Relaxed structures from a DFT study of XeF2 adsorbed on bare Ti(0001)

They can include metastable forms and reference structures, such as a clean host or a free molecule. Learned potentials proposed many of the starting structures, and made any amorphous part.

A slab (F2Ti64Xe, net moment 3.4 μB), relaxed in r2SCAN+rVV10 with the first 32 atoms held:
67
Lattice="11.7103 0 0 -5.8552 10.1414 0 0 0 28" pbc="T T F"
Ti 0 1.69 5
Ti 2.928 1.69 5
Ti 5.855 1.69 5
Ti 8.783 1.69 5
Ti -1.464 4.226 5
Ti 1.464 4.226 5
Ti 4.391 4.226 5
Ti 7.319 4.226 5
Ti -2.928 6.761 5
Ti 0 6.761 5
Ti 2.928 6.761 5
Ti 5.855 6.761 5
Ti -4.391 9.296 5
Ti -1.464 9.296 5
Ti 1.464 9.296 5
Ti 4.391 9.296 5
Ti 1.464 0.845 7.313
Ti 4.391 0.845 7.313
Ti 7.319 0.845 7.313
Ti 10.246 0.845 7.313
Ti 0 3.381 7.313
Ti 2.928 3.381 7.313
Ti 5.855 3.381 7.313
Ti 8.783 3.381 7.313
Ti -1.464 5.916 7.313
Ti 1.464 5.916 7.313
Ti 4.391 5.916 7.313
Ti 7.319 5.916 7.313
Ti -2.928 8.451 7.313
Ti 0 8.451 7.313
Ti 2.928 8.451 7.313
Ti 5.855 8.451 7.313
Ti 1.47 4.239 9.721
Ti -2.902 6.771 9.749
Ti 5.841 6.772 9.749
Ti 1.47 9.286 9.718
Ti 0.013 1.659 9.779
Ti 2.924 1.657 9.779
Ti 5.827 1.682 9.782
Ti 8.816 1.684 9.782
Ti -1.499 4.233 9.756
Ti 4.436 4.233 9.757
Ti 7.323 4.186 9.786
Ti 0.005 6.725 9.761
Ti 2.93 6.728 9.761
Ti -4.39 9.291 9.817
Ti -1.464 9.319 9.778
Ti 4.398 9.316 9.779
Ti 7.322 0.831 11.93
Ti 0.005 3.415 11.888
Ti 2.929 3.414 11.889
Ti 7.323 5.928 11.916
Ti 0.029 8.429 11.905
Ti 2.903 8.43 11.908
Ti 4.373 0.846 12.025
Ti 10.27 0.847 12.024
Ti 1.467 0.866 12.02
Ti 5.85 3.357 11.991
Ti 8.794 3.357 11.991
Ti -1.469 5.91 11.968
Ti 1.467 5.903 11.97
Ti 4.402 5.911 11.967
Ti -2.89 8.43 11.978
Ti 5.82 8.431 11.98
F -2.952 10.083 13.223
F 5.886 10.084 13.223
Xe 1.507 2.295 15.746

A slab (F2Ti64Xe, net moment 3.4 μB), relaxed in r2SCAN+rVV10 with the first 32 atoms held:
67
Lattice="11.7103 0 0 -5.8552 10.1414 0 0 0 28" pbc="T T F"
Ti 0 1.69 5
Ti 2.928 1.69 5
Ti 5.855 1.69 5
Ti 8.783 1.69 5
Ti -1.464 4.226 5
Ti 1.464 4.226 5
Ti 4.391 4.226 5
Ti 7.319 4.226 5
Ti -2.928 6.761 5
Ti 0 6.761 5
Ti 2.928 6.761 5
Ti 5.855 6.761 5
Ti -4.391 9.296 5
Ti -1.464 9.296 5
Ti 1.464 9.296 5
Ti 4.391 9.296 5
Ti 1.464 0.845 7.313
Ti 4.391 0.845 7.313
Ti 7.319 0.845 7.313
Ti 10.246 0.845 7.313
Ti 0 3.381 7.313
Ti 2.928 3.381 7.313
Ti 5.855 3.381 7.313
Ti 8.783 3.381 7.313
Ti -1.464 5.916 7.313
Ti 1.464 5.916 7.313
Ti 4.391 5.916 7.313
Ti 7.319 5.916 7.313
Ti -2.928 8.451 7.313
Ti 0 8.451 7.313
Ti 2.928 8.451 7.313
Ti 5.855 8.451 7.313
Ti 8.773 1.679 9.725
Ti 4.397 4.194 9.745
Ti 2.908 6.77 9.746
Ti -1.452 9.296 9.716
Ti 0.027 1.706 9.78
Ti 2.902 1.68 9.779
Ti 5.89 1.702 9.761
Ti -1.434 4.231 9.78
Ti 1.476 4.231 9.818
Ti 7.295 4.251 9.757
Ti -2.903 6.734 9.783
Ti -0.016 6.741 9.779
Ti 5.896 6.779 9.784
Ti -4.397 9.328 9.783
Ti 1.493 9.312 9.762
Ti 4.406 9.254 9.757
Ti 4.422 0.831 11.903
Ti 10.219 0.827 11.895
Ti 8.756 3.358 11.894
Ti 4.382 5.906 11.903
Ti -2.915 8.455 11.928
Ti 0.005 8.482 11.906
Ti 7.331 0.849 11.975
Ti 1.454 0.861 12.03
Ti -0.013 3.369 12.014
Ti 2.968 3.357 11.979
Ti 5.858 3.388 11.967
Ti -1.453 5.894 12.028
Ti 7.348 5.916 11.991
Ti 1.465 5.96 11.981
Ti 2.939 8.445 11.966
Ti 5.873 8.47 11.99
F 1.499 2.59 13.222
F 0.066 5.069 13.222
Xe 2.772 4.988 15.796

A slab (F2Ti64Xe, net moment 2.5 μB), relaxed in r2SCAN+rVV10 with the first 32 atoms held:
67
Lattice="11.7103 0 0 -5.8552 10.1414 0 0 0 28" pbc="T T F"
Ti 0 1.69 5
Ti 2.928 1.69 5
Ti 5.855 1.69 5
Ti 8.783 1.69 5
Ti -1.464 4.226 5
Ti 1.464 4.226 5
Ti 4.391 4.226 5
Ti 7.319 4.226 5
Ti -2.928 6.761 5
Ti 0 6.761 5
Ti 2.928 6.761 5
Ti 5.855 6.761 5
Ti -4.391 9.296 5
Ti -1.464 9.296 5
Ti 1.464 9.296 5
Ti 4.391 9.296 5
Ti 1.464 0.845 7.313
Ti 4.391 0.845 7.313
Ti 7.319 0.845 7.313
Ti 10.246 0.845 7.313
Ti 0 3.381 7.313
Ti 2.928 3.381 7.313
Ti 5.855 3.381 7.313
Ti 8.783 3.381 7.313
Ti -1.464 5.916 7.313
Ti 1.464 5.916 7.313
Ti 4.391 5.916 7.313
Ti 7.319 5.916 7.313
Ti -2.928 8.451 7.313
Ti 0 8.451 7.313
Ti 2.928 8.451 7.313
Ti 5.855 8.451 7.313
Ti 0.004 1.638 9.767
Ti 2.919 1.708 9.774
Ti 5.859 1.655 9.764
Ti 8.794 1.708 9.774
Ti -1.503 4.233 9.753
Ti 1.508 4.235 9.753
Ti 4.362 4.221 9.759
Ti 7.353 4.223 9.76
Ti 0.002 6.745 9.791
Ti -2.923 6.765 9.757
Ti 2.928 6.766 9.757
Ti 5.858 6.752 9.787
Ti -4.378 9.311 9.781
Ti -1.464 9.306 9.773
Ti 1.473 9.305 9.774
Ti 4.385 9.31 9.78
Ti 0.001 3.404 11.84
Ti 5.856 3.405 11.871
Ti -2.922 8.419 11.942
Ti 2.927 8.419 11.943
Ti 1.479 0.863 12.034
Ti 4.374 0.859 12.012
Ti 7.336 0.859 12.013
Ti 10.231 0.864 12.032
Ti 2.921 3.352 12.041
Ti 8.787 3.352 12.042
Ti -1.478 5.907 11.971
Ti 1.48 5.908 11.972
Ti 4.375 5.907 11.962
Ti 7.337 5.909 11.963
Ti 0.001 8.478 11.969
Ti 5.856 8.481 11.97
F 2.938 1.694 13.311
F 8.772 1.693 13.311
Xe 5.845 3.112 15.601

A slab (F2Ti64Xe, net moment 3.5 μB), relaxed in r2SCAN+rVV10 with the first 32 atoms held:
67
Lattice="11.7103 0 0 -5.8552 10.1414 0 0 0 28" pbc="T T F"
Ti 0 1.69 5
Ti 2.928 1.69 5
Ti 5.855 1.69 5
Ti 8.783 1.69 5
Ti -1.464 4.226 5
Ti 1.464 4.226 5
Ti 4.391 4.226 5
Ti 7.319 4.226 5
Ti -2.928 6.761 5
Ti 0 6.761 5
Ti 2.928 6.761 5
Ti 5.855 6.761 5
Ti -4.391 9.296 5
Ti -1.464 9.296 5
Ti 1.464 9.296 5
Ti 4.391 9.296 5
Ti 1.464 0.845 7.313
Ti 4.391 0.845 7.313
Ti 7.319 0.845 7.313
Ti 10.246 0.845 7.313
Ti 0 3.381 7.313
Ti 2.928 3.381 7.313
Ti 5.855 3.381 7.313
Ti 8.783 3.381 7.313
Ti -1.464 5.916 7.313
Ti 1.464 5.916 7.313
Ti 4.391 5.916 7.313
Ti 7.319 5.916 7.313
Ti -2.928 8.451 7.313
Ti 0 8.451 7.313
Ti 2.928 8.451 7.313
Ti 5.855 8.451 7.313
Ti 0.042 1.693 9.741
Ti 1.445 4.214 9.72
Ti 4.414 4.264 9.745
Ti -0.015 6.739 9.72
Ti -2.897 6.788 9.742
Ti 1.512 9.288 9.744
Ti 2.957 1.653 9.798
Ti 5.823 1.667 9.775
Ti 8.773 1.719 9.751
Ti -1.478 4.212 9.794
Ti 7.343 4.195 9.753
Ti 2.93 6.758 9.805
Ti 5.831 6.77 9.778
Ti -4.415 9.276 9.796
Ti -1.478 9.333 9.797
Ti 4.392 9.263 9.776
Ti 7.314 0.836 11.94
Ti 10.255 0.877 11.885
Ti 2.931 3.429 11.891
Ti 5.849 3.376 11.941
Ti 1.407 5.878 11.909
Ti 7.355 5.904 11.889
Ti 0.047 8.422 11.889
Ti 1.467 0.84 11.986
Ti 4.404 0.848 12.05
Ti 0.009 3.361 11.959
Ti 8.776 3.372 12.003
Ti -1.471 5.925 11.96
Ti 4.399 5.905 12.009
Ti 5.828 8.434 12.008
Ti -2.927 8.45 11.985
Ti 2.925 8.458 12.009
F 4.362 7.586 13.223
F -2.936 10.131 13.22
Xe 6.505 8.861 15.713

A slab (F2Ti64Xe, net moment 3.5 μB), relaxed in r2SCAN+rVV10 with the first 32 atoms held:
67
Lattice="11.7103 0 0 -5.8552 10.1414 0 0 0 28" pbc="T T F"
Ti 0 1.69 5
Ti 2.928 1.69 5
Ti 5.855 1.69 5
Ti 8.783 1.69 5
Ti -1.464 4.226 5
Ti 1.464 4.226 5
Ti 4.391 4.226 5
Ti 7.319 4.226 5
Ti -2.928 6.761 5
Ti 0 6.761 5
Ti 2.928 6.761 5
Ti 5.855 6.761 5
Ti -4.391 9.296 5
Ti -1.464 9.296 5
Ti 1.464 9.296 5
Ti 4.391 9.296 5
Ti 1.464 0.845 7.313
Ti 4.391 0.845 7.313
Ti 7.319 0.845 7.313
Ti 10.246 0.845 7.313
Ti 0 3.381 7.313
Ti 2.928 3.381 7.313
Ti 5.855 3.381 7.313
Ti 8.783 3.381 7.313
Ti -1.464 5.916 7.313
Ti 1.464 5.916 7.313
Ti 4.391 5.916 7.313
Ti 7.319 5.916 7.313
Ti -2.928 8.451 7.313
Ti 0 8.451 7.313
Ti 2.928 8.451 7.313
Ti 5.855 8.451 7.313
Ti 1.472 9.248 9.719
Ti -4.384 9.254 9.72
Ti -0.031 1.697 9.768
Ti 2.971 1.699 9.766
Ti 5.816 1.704 9.769
Ti 8.834 1.707 9.766
Ti -1.462 4.236 9.802
Ti 1.469 4.197 9.768
Ti 4.403 4.235 9.802
Ti 7.324 4.191 9.777
Ti -2.911 6.768 9.752
Ti -0.001 6.765 9.754
Ti 2.945 6.766 9.755
Ti 5.856 6.767 9.751
Ti -1.452 9.334 9.78
Ti 4.393 9.334 9.779
Ti 7.325 0.801 11.839
Ti 1.47 0.802 11.852
Ti 1.472 5.909 11.936
Ti 7.327 5.912 11.934
Ti -1.458 5.962 11.95
Ti 4.402 5.962 11.95
Ti -2.918 8.46 11.95
Ti 5.857 8.461 11.947
Ti 4.398 0.844 12.029
Ti 10.249 0.844 12.028
Ti 0.013 3.38 11.991
Ti 2.927 3.379 11.99
Ti 5.87 3.376 12.006
Ti 8.781 3.376 12.005
Ti 0.004 8.46 11.953
Ti 2.936 8.46 11.957
F -1.45 2.537 13.217
F 4.39 2.537 13.219
Xe 1.478 1.459 15.626

A slab (F2Ti64Xe, net moment 12 μB), relaxed in rev-vdW-DF2 with the first 32 atoms held:
67
Lattice="11.6682 0 0 -5.8341 10.1049 0 0 0 27.8992" pbc="T T F"
Ti 0 1.684 4.982
Ti 2.917 1.684 4.982
Ti 5.834 1.684 4.982
Ti 8.751 1.684 4.982
Ti -1.459 4.211 4.982
Ti 1.459 4.211 4.982
Ti 4.375 4.211 4.982
Ti 7.293 4.211 4.982
Ti -2.917 6.737 4.982
Ti 0 6.737 4.982
Ti 2.917 6.737 4.982
Ti 5.834 6.737 4.982
Ti -4.375 9.262 4.982
Ti -1.459 9.262 4.982
Ti 1.459 9.262 4.982
Ti 4.375 9.262 4.982
Ti 1.459 0.842 7.287
Ti 4.375 0.842 7.287
Ti 7.293 0.842 7.287
Ti 10.209 0.842 7.287
Ti 0 3.369 7.287
Ti 2.918 3.369 7.287
Ti 5.834 3.369 7.287
Ti 8.751 3.369 7.287
Ti -1.459 5.895 7.287
Ti 1.459 5.895 7.287
Ti 4.375 5.895 7.287
Ti 7.293 5.895 7.287
Ti -2.917 8.421 7.287
Ti 0 8.421 7.287
Ti 2.918 8.421 7.287
Ti 5.834 8.421 7.287
Ti 1.453 9.285 9.636
Ti -0.002 1.663 9.699
Ti 2.9 1.662 9.697
Ti 5.794 1.703 9.672
Ti 8.767 1.702 9.671
Ti -1.528 4.227 9.655
Ti 1.449 4.25 9.658
Ti 4.426 4.23 9.652
Ti 7.283 4.168 9.678
Ti 0.001 6.696 9.671
Ti 2.876 6.698 9.671
Ti -2.897 6.754 9.656
Ti 5.789 6.76 9.654
Ti -1.469 9.295 9.719
Ti 4.375 9.291 9.719
Ti -4.383 9.263 9.769
Ti 7.293 0.841 11.794
Ti -0.012 3.412 11.772
Ti 2.932 3.409 11.767
Ti -1.457 5.892 11.84
Ti 4.368 5.902 11.83
Ti 7.288 5.913 11.773
Ti 0.054 8.377 11.789
Ti 2.873 8.376 11.791
Ti 1.46 0.887 11.927
Ti 4.385 0.872 11.908
Ti 10.198 0.874 11.903
Ti 5.825 3.356 11.858
Ti 8.755 3.355 11.859
Ti 1.451 5.894 11.9
Ti -2.872 8.37 11.89
Ti 5.801 8.371 11.892
F -2.914 10.048 13.111
F 5.826 10.051 13.111
Xe 1.438 2.207 15.76

A slab (F2Ti64Xe, net moment 4.1 μB), relaxed in vdW-DF2 with the first 32 atoms held:
67
Lattice="11.8977 0 0 -5.9488 10.3037 0 0 0 28.448" pbc="T T F"
Ti 0 1.717 5.08
Ti 2.975 1.717 5.08
Ti 5.949 1.717 5.08
Ti 8.924 1.717 5.08
Ti -1.487 4.294 5.08
Ti 1.487 4.294 5.08
Ti 4.461 4.294 5.08
Ti 7.436 4.294 5.08
Ti -2.975 6.869 5.08
Ti 0 6.869 5.08
Ti 2.975 6.869 5.08
Ti 5.949 6.869 5.08
Ti -4.461 9.445 5.08
Ti -1.487 9.445 5.08
Ti 1.487 9.445 5.08
Ti 4.461 9.445 5.08
Ti 1.487 0.859 7.43
Ti 4.461 0.859 7.43
Ti 7.436 0.859 7.43
Ti 10.41 0.859 7.43
Ti 0 3.435 7.43
Ti 2.975 3.435 7.43
Ti 5.949 3.435 7.43
Ti 8.924 3.435 7.43
Ti -1.487 6.011 7.43
Ti 1.487 6.011 7.43
Ti 4.461 6.011 7.43
Ti 7.436 6.011 7.43
Ti -2.975 8.586 7.43
Ti 0 8.586 7.43
Ti 2.975 8.586 7.43
Ti 5.949 8.586 7.43
Ti -1.54 4.307 9.846
Ti 1.481 4.323 9.846
Ti 4.501 4.31 9.843
Ti -2.961 6.879 9.845
Ti 5.916 6.883 9.844
Ti 1.483 9.466 9.828
Ti -0.005 1.699 9.887
Ti 2.967 1.699 9.886
Ti 5.922 1.729 9.857
Ti 8.934 1.729 9.855
Ti 7.43 4.265 9.868
Ti 0.001 6.833 9.857
Ti 2.943 6.834 9.857
Ti -1.496 9.471 9.913
Ti 4.464 9.469 9.914
Ti -4.465 9.449 9.961
Ti 7.439 0.856 12.032
Ti -0.007 3.475 12.015
Ti 2.988 3.474 12.011
Ti 7.434 6.032 12.021
Ti 0.06 8.538 12.028
Ti 2.927 8.538 12.029
Ti 4.481 0.895 12.136
Ti 10.395 0.898 12.133
Ti 5.94 3.418 12.078
Ti 8.931 3.418 12.08
Ti -1.486 6.012 12.067
Ti 1.483 6.009 12.115
Ti 4.46 6.021 12.06
Ti -2.929 8.523 12.125
Ti 5.921 8.524 12.126
Ti 1.491 0.918 12.155
F -2.961 10.243 13.358
F 5.936 10.245 13.358
Xe 1.481 1.688 16.319
